Relaxed structures: P-3m1 Ta2C(0001) on Cmce CoGe2(201)

5 cells of Ta2C(0001) on 1 of CoGe2(201), with [1-100] along [010]; the film is strained by +3.9% and −0.1% in the plane and −1.1% along its normal. The learned potential PET-MAD placed the film on the substrate, for up to three pairs of terminations. DFT then relaxed up to 6 Å on each side of the interface, with the rest of the substrate held and the rest of the film rigid, and the same atoms of each slab alone.

The interface (15 C, 12 Co, 24 Ge and 30 Ta atoms), relaxed in r2SCAN+rVV10:
81
Lattice="5.5821 0 0 -2.791 7.7501 0 0 0 38.4" pbc="T T F"
Ge 1.524 4.345 7.078
Ge 1.392 0.558 7.348
Ge 4.188 0.599 7.305
Co 0.047 2.552 7.406
Co 2.773 6.339 7.505
Ge -1.104 4.684 7.554
Ge 0.822 6.121 8.87
Ge 1.428 2.552 9.291
Ge 4.181 2.551 9.263
Co 2.778 4.533 9.297
Co 2.792 0.571 9.411
Ge -1.918 6.81 9.617
Ge 4.705 0.32 10.88
Ge -1.409 4.565 11.223
Ge 1.37 4.576 11.23
Co -0.007 6.546 11.174
Co -0.008 2.58 11.265
Ge 1.907 1.077 11.591
Ge 3.679 2.35 12.778
Co 0.007 0.818 13.085
Ge -1.386 6.57 13.172
Ge 1.395 6.563 13.175
Co 2.791 4.603 13.265
Ge 0.875 3.094 13.502
Ge -0.842 4.377 14.749
Ge 4.2 0.86 15.023
Co 2.824 2.847 15.004
Ge 1.389 0.815 15.087
Co -0.009 6.586 15.234
Ge 1.968 5.119 15.551
Ge 4.1 2.87 16.946
Ge 1.49 2.789 16.968
Ge -1.895 6.315 16.986
Co 0.014 0.953 17.108
Co 0.107 4.762 17.076
Ge 0.815 7.335 17.263
Ta 2.556 4.388 19.135
Ta 2.559 1.296 19.154
Ta -0.177 2.841 19.189
Ta -0.233 5.934 19.253
Ta 2.594 7.464 19.268
C 4.414 1.293 20.411
C 1.651 2.851 20.413
C -1.182 4.374 20.415
C 1.631 5.92 20.443
C -1.148 7.505 20.45
Ta 0.7 1.298 21.64
Ta 3.483 2.838 21.626
Ta 0.693 4.382 21.636
Ta -2.102 5.928 21.667
Ta 0.698 7.497 21.659
Ta 2.514 1.293 24.07
Ta -0.277 2.843 24.07
Ta 2.514 4.393 24.07
Ta -0.277 5.943 24.07
Ta 2.514 7.493 24.07
C 4.377 1.294 25.299
C 1.586 2.844 25.299
C -1.206 4.394 25.299
C 1.586 5.944 25.299
C -1.206 7.494 25.299
Ta 0.657 1.294 26.528
Ta 3.448 2.844 26.528
Ta 0.657 4.394 26.528
Ta -2.134 5.944 26.528
Ta 0.657 7.494 26.528
Ta 2.507 1.294 28.941
Ta -0.284 2.844 28.941
Ta 2.507 4.394 28.941
Ta -0.284 5.944 28.941
Ta 2.507 7.494 28.941
C 4.366 1.295 30.148
C 1.575 2.845 30.148
C -1.216 4.395 30.148
C 1.575 5.945 30.148
C -1.216 7.495 30.148
Ta 0.652 1.293 31.376
Ta 3.442 2.843 31.376
Ta 0.651 4.393 31.376
Ta -2.14 5.944 31.376
Ta 0.651 7.494 31.376

The strained slab of P-3m1 Ta2C(0001) alone (15 C and 30 Ta atoms), relaxed in r2SCAN+rVV10:
45
Lattice="5.5821 0 0 -2.791 7.7501 0 0 0 25.6" pbc="T T F"
Ta 2.64 1.325 6.708
Ta -0.151 2.875 6.708
Ta 2.64 4.425 6.709
Ta -0.151 5.975 6.709
Ta 2.64 7.525 6.709
C 4.493 1.322 7.895
C 1.702 2.872 7.895
C -1.089 4.422 7.895
C 1.702 5.972 7.895
C -1.089 7.522 7.895
Ta 0.761 1.321 9.124
Ta 3.552 2.871 9.124
Ta 0.761 4.421 9.124
Ta -2.03 5.971 9.124
Ta 0.761 7.521 9.124
Ta 2.586 1.331 11.571
Ta -0.205 2.881 11.571
Ta 2.586 4.431 11.571
Ta -0.205 5.981 11.571
Ta 2.586 7.531 11.571
C 4.449 1.332 12.8
C 1.658 2.882 12.8
C -1.134 4.432 12.8
C 1.658 5.982 12.8
C -1.133 7.532 12.8
Ta 0.729 1.332 14.029
Ta 3.52 2.882 14.029
Ta 0.729 4.432 14.029
Ta -2.062 5.982 14.029
Ta 0.729 7.532 14.029
Ta 2.579 1.331 16.442
Ta -0.212 2.881 16.442
Ta 2.579 4.431 16.442
Ta -0.212 5.982 16.442
Ta 2.579 7.532 16.442
C 4.438 1.332 17.648
C 1.647 2.882 17.648
C -1.144 4.432 17.648
C 1.647 5.982 17.648
C -1.144 7.532 17.648
Ta 0.724 1.331 18.877
Ta 3.514 2.881 18.877
Ta 0.724 4.431 18.877
Ta -2.068 5.981 18.877
Ta 0.723 7.531 18.877
